Relaxed crystal structures

TmCuS2 (Pnma), relaxed in r2SCANh:
{"group": "Pnma", "cell": {"a": 13.205, "b": 3.901, "c": 6.206}, "sites": [["Tm", "4c", 0.1346, 0.25, 0.0012], ["Cu", "4c", 0.4537, 0.25, 0.1179], ["S", "4c", 0.2942, 0.25, 0.2636], ["S", "4c", 0.4608, 0.25, 0.7408]]}

CuPN2 (R-3m), relaxed in r2SCANh:
{"group": "R-3m", "cell": {"a": 2.691, "c": 16.985}, "sites": [["Cu", "3a", 0, 0, 0], ["P", "3b", 0, 0, 0.5], ["N", "6c", 0, 0, 0.1117]]}
